Relaxed structures from a DFT study of Sc on Ga's site at the antiphase boundary on (110) in GaAs (F-43m); after sliding sideways from the ideal structure

They can include metastable forms, forms that only their symmetry keeps from distorting, and reference structures, such as a clean host or a free molecule. Many lattices were held, and may come from another functional. Learned potentials proposed many of the starting structures, and made any amorphous part.

A periodic cell with the fault and a point defect at one site (108 As, 107 Ga and 1 Sc atoms), relaxed in r2SCAN:
216
Lattice="0 11.3437 0 -12.0318 0 0 0 0 36.1827" pbc="T T T"
Ga -6.016 2.986 0.949
As -8.015 4.406 0.934
As -4.016 4.406 0.934
As 0 4.412 0.944
Ga -6.016 8.686 0.944
As -8.025 10.094 0.941
As -4.006 10.094 0.941
As 0 10.09 0.917
Ga -10.026 2.995 0.956
Ga -2.005 2.995 0.957
Ga -10.026 8.672 0.953
Ga -2.006 8.672 0.953
Ga -8.022 0.159 2.947
Ga -4.01 0.159 2.947
Ga 0 0.154 2.914
Ga -7.998 5.842 2.914
Ga -4.034 5.842 2.914
Ga 0 5.833 2.94
As -10.025 1.581 2.976
As -6.016 1.574 2.969
As -2.007 1.581 2.977
As -10.012 7.231 2.951
As -2.02 7.232 2.951
As -6.016 7.279 2.955
As 0 9.996 4.843
Ga -9.987 3.077 4.944
Ga -2.046 3.077 4.944
As 0 4.437 4.947
As -7.989 4.468 4.927
As -4.044 4.469 4.927
Ga -6.016 3.013 4.969
Ga -9.999 8.647 4.96
Ga -2.033 8.647 4.96
Ga -6.016 8.695 4.978
As -8.025 10.103 4.954
As -4.008 10.103 4.954
Sc -0.001 0.219 6.897
As -6.017 1.494 6.944
As -9.857 1.638 6.952
As -2.176 1.638 6.952
As -10.02 7.156 6.954
As -6.016 7.175 6.951
As -2.013 7.157 6.954
Ga -7.989 0.032 7.065
Ga -4.044 0.032 7.065
Ga -8.014 5.71 7.056
Ga -4.018 5.71 7.056
Ga -0.001 5.712 7.052
Ga 0 9.834 8.918
Ga -7.999 4.234 8.971
Ga -4.034 4.234 8.971
Ga -0.001 4.224 8.954
Ga -8.033 9.868 8.957
Ga -4 9.868 8.957
As -6.016 2.745 9.056
As -10.006 2.795 9.095
As -2.027 2.795 9.095
As -10.018 8.39 9.075
As -6.016 8.429 9.058
As -2.015 8.39 9.075
Ga -10.037 1.218 11.032
Ga -6.017 1.224 11.025
Ga -1.996 1.218 11.032
Ga -10.011 6.883 11.037
Ga -6.017 6.922 11.041
Ga -2.023 6.883 11.037
As -0.001 11.138 11.039
As -8.024 11.161 11.049
As -4.009 11.161 11.049
As -8 5.492 11.075
As -4.034 5.492 11.075
As -0.001 5.494 11.058
As -10.028 2.667 13.028
As -6.017 2.655 13.033
As -2.005 2.667 13.028
As -10.028 8.343 13.025
As -2.005 8.343 13.025
As -6.017 8.356 13.038
Ga -8.015 4.075 13.063
Ga -4.018 4.075 13.063
Ga -0.001 4.084 13.054
Ga -8.026 9.763 13.056
Ga -4.007 9.763 13.056
Ga -0.001 9.766 13.057
Ga -6.017 1.242 15.046
Ga -10.029 1.252 15.044
Ga -2.004 1.252 15.044
As -0.001 5.506 15.05
Ga -10.027 6.924 15.037
Ga -6.017 6.922 15.041
Ga -2.006 6.924 15.037
As -8.022 5.504 15.053
As -4.011 5.504 15.053
As -8.026 11.177 15.055
As -4.007 11.177 15.056
As -0.001 11.177 15.06
Ga -0.001 4.09 17.05
As -10.028 2.672 17.052
As -6.016 2.669 17.05
As -2.005 2.672 17.052
Ga -8.021 4.088 17.052
Ga -4.011 4.088 17.052
As -10.028 8.339 17.051
As -6.016 8.341 17.051
As -2.005 8.339 17.051
Ga -8.023 9.757 17.051
Ga -4.01 9.757 17.051
Ga -0.001 9.758 17.055
As -8.021 5.508 19.05
As -4.012 5.508 19.05
As 0 5.507 19.049
As -8.022 11.179 19.047
As -4.011 11.179 19.048
Ga -10.027 1.252 19.06
Ga -6.016 1.252 19.06
Ga -2.005 1.252 19.06
Ga -10.027 6.923 19.061
Ga -6.016 6.925 19.062
Ga -2.006 6.923 19.061
As 0 11.179 19.051
Ga -8.021 4.089 21.045
Ga -4.011 4.089 21.045
Ga 0 4.089 21.045
Ga -8.022 9.762 21.045
Ga -4.011 9.762 21.045
Ga 0 9.761 21.047
As -10.027 2.672 21.072
As -6.016 2.672 21.072
As -2.006 2.672 21.072
As -10.027 8.345 21.072
As -6.016 8.345 21.073
As -2.006 8.345 21.072
As -8.021 5.494 23.046
As -4.011 5.494 23.046
As 0 5.494 23.045
As -8.022 11.166 23.046
As -4.011 11.166 23.046
As 0 11.166 23.046
Ga -10.027 1.233 23.071
Ga -6.016 1.232 23.071
Ga -2.006 1.233 23.071
Ga -10.026 6.904 23.071
Ga -6.016 6.905 23.071
Ga -2.006 6.905 23.071
As -10.026 2.755 25.036
As -6.016 2.755 25.036
As -2.006 2.756 25.036
As -10.026 8.427 25.036
As -6.016 8.427 25.036
As -2.006 8.427 25.036
Ga -8.021 4.211 25.142
Ga -4.011 4.211 25.142
Ga 0 4.21 25.142
Ga -8.021 9.882 25.143
Ga -4.011 9.882 25.143
Ga 0 9.882 25.141
Ga -8.021 0.041 27.032
Ga -4.01 0.041 27.032
Ga 0 0.041 27.029
Ga -8.021 5.713 27.032
Ga -4.011 5.713 27.032
Ga 0 5.712 27.031
As -10.026 1.496 27.138
As -6.016 1.495 27.138
As -2.005 1.496 27.138
As -10.026 7.168 27.139
As -6.016 7.168 27.139
As -2.005 7.168 27.139
Ga -10.026 3.018 29.104
Ga -6.016 3.017 29.103
Ga -2.005 3.018 29.104
As -8.02 4.428 29.128
As -4.011 4.428 29.128
As 0 4.428 29.128
Ga -10.026 8.69 29.103
Ga -6.016 8.69 29.103
Ga -2.005 8.69 29.103
As -8.021 10.101 29.129
As -4.01 10.101 29.129
As 0 10.1 29.125
Ga -8.021 0.16 31.13
Ga -4.01 0.16 31.13
Ga 0 0.162 31.124
As -10.026 1.579 31.103
As -6.016 1.577 31.103
As -2.005 1.579 31.103
Ga -8.02 5.833 31.128
Ga -4.011 5.833 31.128
Ga 0 5.833 31.128
As -10.026 7.249 31.102
As -6.016 7.25 31.102
As -2.005 7.249 31.102
Ga -10.026 3.001 33.114
Ga -6.015 2.997 33.114
Ga -2.005 3.001 33.114
As -8.02 4.415 33.125
As -4.011 4.415 33.125
As 0 4.417 33.127
Ga -10.026 8.668 33.114
Ga -6.015 8.669 33.114
Ga -2.005 8.668 33.113
As -8.022 10.085 33.127
As -4.009 10.085 33.127
As 0 10.085 33.117
Ga -8.025 0.163 35.122
Ga -4.007 0.163 35.122
Ga 0 0.165 35.107
As -10.027 1.583 35.123
As -6.016 1.574 35.121
As -2.004 1.583 35.123
Ga -8.02 5.833 35.123
Ga -4.011 5.833 35.123
Ga 0 5.833 35.127
As -10.026 7.251 35.126
As -6.016 7.253 35.126
As -2.005 7.251 35.126

A periodic cell with the fault and a point defect at one site (108 As, 107 Ga and 1 Sc atoms), relaxed in r2SCAN:
216
Lattice="0 11.3437 0 -12.0318 0 0 0 0 36.1827" pbc="T T T"
Ga -10.027 2.994 0.911
As -8.021 4.417 0.941
As -4.011 4.415 0.945
As -0.001 4.418 0.941
Ga -10.027 8.669 0.948
Ga -5.998 8.673 0.931
Ga -2.024 8.675 0.93
As -8.009 10.069 0.92
As -4.011 10.106 0.931
As -0.013 10.07 0.92
Ga -6.016 2.997 0.958
Ga -2.005 2.998 0.957
Ga -8.015 0.135 2.914
Ga -0.007 0.136 2.914
Ga -4.01 0.164 2.944
As -10.027 1.525 2.871
Ga -4.01 5.838 2.941
Ga -7.997 5.872 2.918
Ga -0.025 5.872 2.918
As -6.021 1.576 2.972
As -2.001 1.577 2.972
As -10.027 7.259 2.967
As -5.998 7.281 2.954
As -2.023 7.282 2.953
As -4.011 4.435 4.948
As -7.932 4.511 4.935
As -0.09 4.511 4.935
Sc -10.028 2.991 5.024
Ga -5.998 3.027 4.972
Ga -2.024 3.028 4.972
Ga -10.028 8.689 4.977
Ga -6.02 8.697 4.978
Ga -2.003 8.697 4.978
As -12.028 10.108 4.95
As -8.027 10.107 4.951
As -4.011 10.106 4.953
As -6.021 1.5 6.945
As -2.002 1.501 6.945
As -10.028 7.167 6.949
As -6.009 7.182 6.962
As -2.014 7.182 6.963
Ga -4.011 0.049 7.052
As -10.027 1.407 7.117
Ga -8.004 5.727 7.064
Ga -4.011 5.712 7.054
Ga -0.019 5.727 7.065
Ga -7.994 11.341 7.084
Ga -0.029 11.342 7.083
Ga -4.013 4.209 8.947
Ga -8.023 4.209 8.953
Ga -0.002 4.208 8.954
Ga -7.998 9.852 8.971
Ga -4.012 9.899 8.955
Ga -0.026 9.852 8.97
As -10.028 2.752 9.137
As -6.018 2.753 9.054
As -2.007 2.753 9.054
As -10.028 8.426 9.053
As -5.993 8.417 9.077
As -2.031 8.417 9.077
Ga -6.02 1.236 11.026
Ga -2.005 1.236 11.026
Ga -10.029 6.907 11.023
Ga -6.009 6.895 11.037
Ga -2.018 6.894 11.036
Ga -10.028 1.23 11.078
As -8.023 5.496 11.051
As -4.013 5.478 11.056
As -0.004 5.496 11.051
As -8.022 11.165 11.053
As -4.013 11.174 11.055
As -0.003 11.165 11.052
As -6.021 2.673 13.028
As -2.004 2.673 13.028
As -10.029 8.347 13.024
As -6.016 8.345 13.029
As -2.01 8.345 13.029
As -10.029 2.678 13.06
Ga -8.023 4.094 13.057
Ga -4.013 4.083 13.059
Ga -0.003 4.095 13.056
Ga -8.022 9.762 13.054
Ga -4.013 9.765 13.053
Ga -0.005 9.762 13.053
Ga -6.02 1.254 15.04
Ga -2.005 1.255 15.04
Ga -10.029 6.93 15.038
Ga -6.016 6.928 15.042
Ga -2.009 6.929 15.042
Ga -10.028 1.254 15.06
As -8.023 5.514 15.052
As -4.012 5.509 15.051
As -0.003 5.514 15.052
As -8.024 11.18 15.053
As -4.012 11.183 15.051
As -0.002 11.18 15.053
As -6.018 2.675 17.048
As -2.006 2.675 17.049
Ga -4.012 4.092 17.05
Ga -0.002 4.094 17.05
As -10.028 8.347 17.049
Ga -4.012 9.766 17.05
As -10.028 2.676 17.061
Ga -8.022 4.093 17.05
As -6.016 8.347 17.05
As -2.008 8.347 17.051
Ga -8.022 9.763 17.051
Ga -0.002 9.763 17.05
As -8.021 5.513 19.047
As -4.012 5.511 19.047
As -0.001 5.512 19.047
As -8.022 11.184 19.047
As -4.012 11.185 19.046
As -0.001 11.183 19.047
Ga -10.028 1.256 19.066
Ga -6.017 1.257 19.058
Ga -2.006 1.257 19.059
Ga -10.028 6.928 19.059
Ga -6.016 6.929 19.059
Ga -2.007 6.928 19.06
Ga -8.021 4.094 21.043
Ga -4.011 4.093 21.043
Ga -0.001 4.093 21.043
Ga -8.021 9.765 21.043
Ga -4.011 9.766 21.042
Ga -0.001 9.764 21.043
As -10.027 2.677 21.074
As -6.017 2.676 21.07
As -2.006 2.677 21.07
As -10.027 8.349 21.07
As -6.016 8.348 21.07
As -2.007 8.349 21.07
As -8.021 5.497 23.044
As -4.011 5.496 23.044
As 0 5.498 23.043
As -8.022 11.168 23.044
As -4.011 11.169 23.043
As 0 11.168 23.043
Ga -10.027 1.235 23.069
Ga -6.016 1.235 23.068
Ga -2.005 1.235 23.068
Ga -10.026 6.907 23.068
Ga -6.016 6.907 23.068
Ga -2.006 6.907 23.068
As -10.026 2.757 25.032
As -6.016 2.756 25.033
As -2.005 2.756 25.033
As -10.026 8.428 25.033
As -6.015 8.428 25.033
As -2.006 8.428 25.033
Ga -8.021 4.212 25.139
Ga -4.011 4.211 25.14
Ga 0 4.211 25.138
Ga -8.02 9.883 25.14
Ga -4.011 9.884 25.14
Ga 0 9.883 25.139
Ga -8.021 0.041 27.029
Ga -4.01 0.042 27.029
Ga 0 0.041 27.028
Ga -8.02 5.712 27.029
Ga -4.01 5.712 27.029
Ga 0 5.712 27.028
As -10.026 1.496 27.132
As -6.016 1.496 27.135
As -2.005 1.496 27.135
As -10.026 7.167 27.135
As -6.015 7.167 27.134
As -2.005 7.167 27.134
Ga -10.026 3.018 29.094
Ga -6.016 3.017 29.101
Ga -2.004 3.017 29.101
As -8.02 4.428 29.125
As -4.01 4.427 29.125
As 0 4.428 29.124
Ga -10.026 8.689 29.1
Ga -6.015 8.689 29.099
Ga -2.006 8.689 29.099
As -8.02 10.098 29.123
As -4.01 10.1 29.124
As 0 10.098 29.123
Ga -8.02 0.157 31.124
Ga -4.01 0.159 31.126
Ga 0 0.158 31.123
As -10.026 1.574 31.086
As -6.016 1.575 31.099
As -2.004 1.575 31.099
Ga -8.02 5.834 31.125
Ga -4.01 5.831 31.126
Ga 0 5.834 31.124
As -10.026 7.249 31.099
As -6.014 7.249 31.097
As -2.006 7.249 31.097
Ga -10.027 2.998 33.089
Ga -6.018 2.997 33.109
Ga -2.002 2.997 33.109
As -8.022 4.414 33.12
As -4.011 4.408 33.12
As 0.001 4.415 33.119
Ga -10.026 8.668 33.113
Ga -6.014 8.668 33.109
Ga -2.007 8.669 33.109
As -8.02 10.084 33.122
As -4.011 10.088 33.124
As 0 10.084 33.121
Ga -8.02 0.163 35.117
Ga -4.011 0.174 35.116
Ga -0.001 0.164 35.117
As -10.026 1.581 35.09
As -6.018 1.586 35.123
As -2.003 1.586 35.123
Ga -8.02 5.83 35.121
Ga -4.01 5.823 35.118
Ga -0.001 5.831 35.121
As -10.026 7.247 35.122
As -6.01 7.243 35.115
As -2.011 7.244 35.115

A periodic cell with the fault and a point defect at one site (108 As, 107 Ga and 1 Sc atoms), relaxed in r2SCAN:
216
Lattice="0 11.3437 0 -12.0318 0 0 0 0 36.1827" pbc="T T T"
As -0.001 10.003 0.844
Ga -10.003 3.028 0.94
Ga -2.03 3.027 0.94
As -8.002 4.435 0.931
As -4.03 4.434 0.932
As -0.001 4.417 0.945
Ga -10.011 8.632 0.931
Ga -2.023 8.632 0.931
As -8.026 10.085 0.947
As -4.008 10.085 0.947
Ga -6.016 2.992 0.956
Ga -6.017 8.674 0.957
Ga -8.002 0.164 2.95
Ga -4.03 0.163 2.95
Ga -8.018 5.835 2.946
Ga -4.015 5.835 2.946
Ga -0.001 5.83 2.949
Sc -12.031 0.159 2.964
As -6.016 1.578 2.978
As -9.926 1.667 2.979
As -2.106 1.665 2.979
As -10.025 7.245 2.973
As -2.008 7.244 2.973
As -6.017 7.257 2.973
Ga -6.016 3.015 4.985
Ga -9.995 3.056 4.997
Ga -2.037 3.056 4.997
As 0 4.43 4.956
As -7.998 4.459 4.971
As -4.035 4.458 4.97
Ga -10.006 8.643 5.01
Ga -2.028 8.643 5.01
Ga -6.017 8.694 4.98
As -8.027 10.097 4.955
As -4.007 10.096 4.955
As -0.001 9.996 5.066
As -10.026 1.5 6.946
As -2.007 1.5 6.946
As -6.016 1.491 6.951
As -10.009 7.137 6.975
As -2.022 7.138 6.975
As -6.016 7.185 6.964
Ga -8.025 0.039 7.052
Ga -4.008 0.039 7.053
Ga -0.001 0.041 7.097
Ga -7.995 5.708 7.081
Ga -4.037 5.708 7.08
Ga 0 5.702 7.058
Ga -8.012 4.198 8.959
Ga -4.02 4.198 8.959
Ga 0 4.205 8.952
Ga -8.023 9.889 8.951
Ga -4.008 9.889 8.951
Ga 0 9.886 8.981
As -6.016 2.737 9.062
As -10.025 2.751 9.055
As -2.007 2.752 9.055
As -10.025 8.428 9.059
As -6.016 8.44 9.065
As -2.007 8.428 9.059
Ga -10.026 1.236 11.027
Ga -6.016 1.225 11.03
Ga -2.006 1.236 11.027
As -8.021 5.496 11.049
As -4.011 5.496 11.049
As 0 5.496 11.046
Ga -10.027 6.907 11.025
Ga -6.016 6.908 11.025
Ga -2.005 6.907 11.025
As -8.024 11.166 11.051
As -4.007 11.166 11.052
As 0 11.17 11.07
As -10.026 2.679 13.024
As -6.016 2.676 13.023
As -2.005 2.679 13.024
Ga 0 4.096 13.05
As -10.027 8.346 13.026
As -6.016 8.347 13.025
As -2.005 8.345 13.026
Ga -8.02 4.095 13.052
Ga -4.011 4.095 13.052
Ga -8.022 9.763 13.053
Ga -4.009 9.763 13.053
Ga 0 9.762 13.064
Ga -10.026 1.258 15.036
Ga -6.015 1.257 15.035
Ga -2.005 1.258 15.036
As -8.02 5.512 15.05
As -4.011 5.512 15.05
As 0.001 5.512 15.048
Ga -10.026 6.928 15.038
Ga -6.015 6.929 15.037
Ga -2.005 6.927 15.038
As -8.021 11.184 15.047
As -4.01 11.184 15.048
As 0 11.186 15.055
As -10.026 2.676 17.046
As -6.015 2.675 17.045
As -2.005 2.676 17.046
Ga -8.02 4.093 17.047
Ga -4.01 4.093 17.047
Ga 0.001 4.093 17.046
As -10.026 8.348 17.047
As -6.015 8.349 17.046
As -2.005 8.348 17.047
Ga -8.021 9.766 17.046
Ga -4.009 9.766 17.046
Ga 0.001 9.765 17.05
As -8.02 5.513 19.044
As -4.01 5.513 19.044
As 0.001 5.512 19.043
As -8.021 11.185 19.044
As -4.01 11.185 19.044
As 0.001 11.185 19.045
Ga -10.026 1.258 19.056
Ga -6.015 1.257 19.055
Ga -2.005 1.257 19.056
Ga -10.026 6.929 19.056
Ga -6.015 6.93 19.055
Ga -2.005 6.929 19.056
Ga -8.02 4.094 21.04
Ga -4.011 4.094 21.04
Ga 0 4.094 21.04
Ga -8.021 9.766 21.04
Ga -4.01 9.766 21.04
Ga 0 9.765 21.04
As -10.026 2.678 21.067
As -6.015 2.677 21.067
As -2.005 2.678 21.067
As -10.026 8.349 21.067
As -6.015 8.349 21.067
As -2.005 8.349 21.067
As -8.021 5.498 23.041
As -4.01 5.498 23.041
As 0 5.498 23.041
As -8.021 11.17 23.041
As -4.01 11.169 23.041
As 0 11.17 23.039
Ga -10.026 1.237 23.066
Ga -6.016 1.235 23.065
Ga -2.005 1.237 23.066
Ga -10.026 6.908 23.066
Ga -6.016 6.908 23.065
Ga -2.005 6.908 23.066
As -10.026 2.758 25.031
As -6.016 2.756 25.031
As -2.005 2.758 25.031
As -10.026 8.43 25.031
As -6.016 8.43 25.031
As -2.005 8.429 25.031
Ga -8.02 4.213 25.137
Ga -4.011 4.212 25.137
Ga 0 4.213 25.137
Ga -8.021 9.885 25.138
Ga -4.01 9.885 25.138
Ga 0 9.885 25.133
Ga -8.022 0.042 27.028
Ga -4.01 0.042 27.028
Ga 0 0.043 27.021
Ga -8.02 5.714 27.026
Ga -4.011 5.714 27.027
Ga 0 5.714 27.027
As -10.026 1.498 27.133
As -6.016 1.496 27.133
As -2.005 1.498 27.133
As -10.026 7.168 27.132
As -6.016 7.169 27.132
As -2.006 7.168 27.132
Ga -10.026 3.02 29.099
Ga -6.016 3.016 29.099
Ga -2.005 3.02 29.099
As -8.02 4.429 29.122
As -4.012 4.428 29.122
As 0 4.43 29.124
Ga -10.026 8.688 29.098
Ga -6.016 8.689 29.1
Ga -2.006 8.688 29.098
As -8.022 10.099 29.123
As -4.01 10.099 29.124
As 0 10.098 29.113
Ga -8.024 0.159 31.125
Ga -4.008 0.159 31.124
Ga 0 0.162 31.107
As -10.026 1.578 31.096
As -6.016 1.57 31.095
As -2.006 1.578 31.096
Ga -8.02 5.83 31.124
Ga -4.012 5.83 31.125
Ga 0 5.831 31.128
As -10.025 7.247 31.097
As -6.016 7.249 31.099
As -2.007 7.247 31.097
Ga -10.027 2.993 33.114
Ga -6.016 2.984 33.108
Ga -2.006 2.993 33.114
As -8.016 4.404 33.117
As -4.016 4.404 33.117
As 0 4.41 33.124
Ga -10.025 8.668 33.108
Ga -6.016 8.676 33.107
Ga -2.007 8.668 33.108
As -8.023 10.089 33.124
As -4.009 10.089 33.124
As 0 10.084 33.095
Ga -8.024 0.159 35.128
Ga -4.01 0.159 35.128
Ga -0.001 0.151 35.091
As -10.028 1.579 35.128
As -6.016 1.574 35.126
As -2.005 1.579 35.127
Ga -8.002 5.831 35.106
Ga -4.029 5.83 35.106
Ga 0 5.828 35.124
As -10.013 7.228 35.104
As -2.019 7.228 35.104
As -6.016 7.266 35.116

A periodic cell with the fault and a point defect at one site (108 As, 107 Ga and 1 Sc atoms), relaxed in r2SCAN:
216
Lattice="0 11.3437 0 -12.0318 0 0 0 0 36.1827" pbc="T T T"
As -4.011 4.416 0.949
As -7.934 4.496 0.948
As -0.087 4.496 0.948
Sc -10.027 2.965 0.976
Ga -6 3.004 0.962
Ga -2.022 3.004 0.962
Ga -10.027 8.67 0.962
Ga -6.015 8.676 0.962
Ga -2.007 8.676 0.962
As -8.023 10.09 0.951
As -4.011 10.095 0.95
As 0.001 10.09 0.951
Ga -8.004 0.124 2.986
Ga -0.019 0.124 2.987
Ga -4.011 0.165 2.954
As -6.02 1.578 2.98
As -2.002 1.579 2.98
Ga -4.01 5.831 2.953
Ga -7.997 5.865 2.968
Ga -0.025 5.865 2.968
As -10.027 7.254 2.981
As -5.997 7.273 2.993
As -2.024 7.274 2.992
As -10.028 1.491 3.124
Ga -10.027 3.021 5.037
Ga -6.017 3.018 4.983
Ga -2.005 3.019 4.983
As -8.019 4.434 4.958
As -4.011 4.429 4.958
As -0.003 4.434 4.958
Ga -10.027 8.685 4.988
Ga -5.996 8.684 5.007
Ga -2.026 8.684 5.007
As -8.005 10.073 4.984
As -4.011 10.115 4.968
As -0.018 10.073 4.985
As -10.027 1.503 6.986
As -6.017 1.501 6.955
As -2.005 1.501 6.955
As -10.027 7.164 6.955
As -6.01 7.158 6.964
As -2.012 7.158 6.964
Ga -8.02 0.044 7.064
Ga -4.011 0.05 7.064
Ga -0.003 0.044 7.064
Ga -8.021 5.709 7.061
Ga -4.012 5.699 7.066
Ga -0.001 5.708 7.061
Ga -12.03 4.211 8.957
Ga -8.024 4.212 8.956
Ga -4.011 4.203 8.956
Ga -8.021 9.884 8.952
Ga -4.011 9.886 8.951
Ga -0.001 9.883 8.953
As -10.027 2.756 9.084
As -6.02 2.755 9.061
As -2.003 2.755 9.061
As -10.027 8.427 9.055
As -6.015 8.428 9.06
As -2.007 8.428 9.059
Ga -10.027 1.232 11.039
Ga -6.018 1.233 11.025
Ga -2.004 1.233 11.025
As -4.011 5.496 11.048
As -0.001 5.5 11.05
Ga -10.027 6.909 11.024
Ga -6.015 6.908 11.026
Ga -2.007 6.909 11.026
As -4.011 11.168 11.049
As -8.021 5.499 11.05
As -8.022 11.165 11.052
As 0 11.165 11.052
As -10.027 2.677 13.031
As -6.017 2.676 13.023
As -2.005 2.676 13.023
Ga -4.011 4.093 13.05
As -10.027 8.348 13.024
As -6.015 8.348 13.025
As -2.007 8.348 13.025
Ga -8.021 4.094 13.051
Ga -0.001 4.095 13.05
Ga -8.021 9.763 13.053
Ga -4.011 9.765 13.051
Ga -0.001 9.764 13.052
Ga -10.027 1.257 15.04
Ga -6.017 1.257 15.035
Ga -2.005 1.258 15.035
As -8.022 5.512 15.047
As -4.011 5.511 15.047
As -0.001 5.512 15.048
Ga -10.027 6.929 15.036
Ga -6.016 6.928 15.036
Ga -2.006 6.929 15.036
As -8.022 11.184 15.048
As -4.011 11.185 15.047
As -0.001 11.184 15.048
As -10.027 2.676 17.047
As -6.017 2.676 17.044
As -2.006 2.676 17.045
Ga -8.022 4.094 17.045
Ga -4.011 4.093 17.045
Ga -0.001 4.093 17.045
As -10.027 8.347 17.045
As -6.016 8.348 17.044
As -2.006 8.348 17.045
Ga -8.022 9.765 17.045
Ga -4.011 9.766 17.044
Ga -0.001 9.765 17.045
As -8.021 5.513 19.042
As -4.011 5.512 19.042
As -0.001 5.513 19.042
As -8.022 11.184 19.042
As -4.011 11.185 19.042
As 0 11.184 19.042
Ga -10.027 1.257 19.054
Ga -6.017 1.257 19.053
Ga -2.005 1.257 19.054
Ga -10.027 6.929 19.054
Ga -6.016 6.929 19.053
Ga -2.006 6.929 19.054
Ga -8.021 4.093 21.038
Ga -4.011 4.093 21.038
Ga 0 4.094 21.037
Ga -8.021 9.765 21.038
Ga -4.011 9.766 21.038
Ga 0 9.765 21.038
As -10.027 2.677 21.063
As -6.016 2.676 21.065
As -2.005 2.677 21.065
As -10.027 8.349 21.065
As -6.016 8.348 21.065
As -2.006 8.349 21.065
As -8.021 5.497 23.038
As -4.011 5.496 23.039
As -0.001 5.497 23.038
As -8.022 11.168 23.038
As -4.011 11.169 23.039
As 0 11.169 23.038
Ga -10.027 1.235 23.059
Ga -6.016 1.235 23.063
Ga -2.005 1.236 23.064
Ga -10.027 6.907 23.063
Ga -6.016 6.906 23.062
Ga -2.006 6.907 23.063
As -10.027 2.757 25.021
As -6.016 2.755 25.029
As -2.005 2.756 25.03
As -10.027 8.427 25.029
As -6.015 8.427 25.027
As -2.007 8.428 25.028
Ga -8.021 4.212 25.135
Ga -4.011 4.211 25.136
Ga 0 4.212 25.134
Ga -8.021 9.882 25.134
Ga -4.011 9.884 25.135
Ga -0.001 9.882 25.133
Ga -8.021 0.038 27.023
Ga -4.011 0.04 27.026
Ga -0.001 0.038 27.023
Ga -8.021 5.714 27.024
Ga -4.011 5.712 27.025
Ga -0.001 5.714 27.024
As -10.027 1.495 27.119
As -6.017 1.494 27.131
As -2.005 1.494 27.131
As -10.027 7.168 27.131
As -6.015 7.168 27.129
As -2.006 7.168 27.13
Ga -10.027 3.019 29.074
Ga -6.019 3.016 29.096
Ga -2.003 3.017 29.096
As -8.022 4.429 29.12
As -4.011 4.421 29.119
As 0 4.429 29.12
Ga -10.027 8.688 29.099
Ga -6.014 8.688 29.096
Ga -2.007 8.688 29.096
As -8.02 10.097 29.121
As -4.011 10.102 29.124
As -0.001 10.098 29.121
Ga -8.019 0.159 31.12
Ga -4.011 0.17 31.12
Ga -0.003 0.16 31.121
As -10.027 1.575 31.062
As -6.018 1.582 31.099
As -2.004 1.582 31.099
Ga -8.02 5.828 31.125
Ga -4.01 5.819 31.12
Ga -0.001 5.829 31.125
As -10.026 7.245 31.098
As -6.01 7.24 31.09
As -2.011 7.24 31.09
Ga -10.027 2.99 33.065
Ga -6.017 2.997 33.117
Ga -2.005 2.998 33.116
As -8.022 4.415 33.127
As -4.011 4.413 33.128
As 0 4.416 33.126
Ga -10.027 8.664 33.111
Ga -5.998 8.668 33.092
Ga -2.025 8.668 33.092
As -8.008 10.063 33.104
As -4.011 10.103 33.117
As -0.014 10.063 33.104
As -10.027 1.503 35.009
Ga -8.007 0.128 35.099
Ga -0.016 0.128 35.099
Ga -4.011 0.168 35.129
As -6.021 1.58 35.13
As -2.001 1.58 35.13
Ga -4.011 5.834 35.127
Ga -7.998 5.865 35.111
Ga -0.024 5.865 35.111
As -10.027 7.256 35.128
As -5.999 7.276 35.115
As -2.023 7.276 35.115
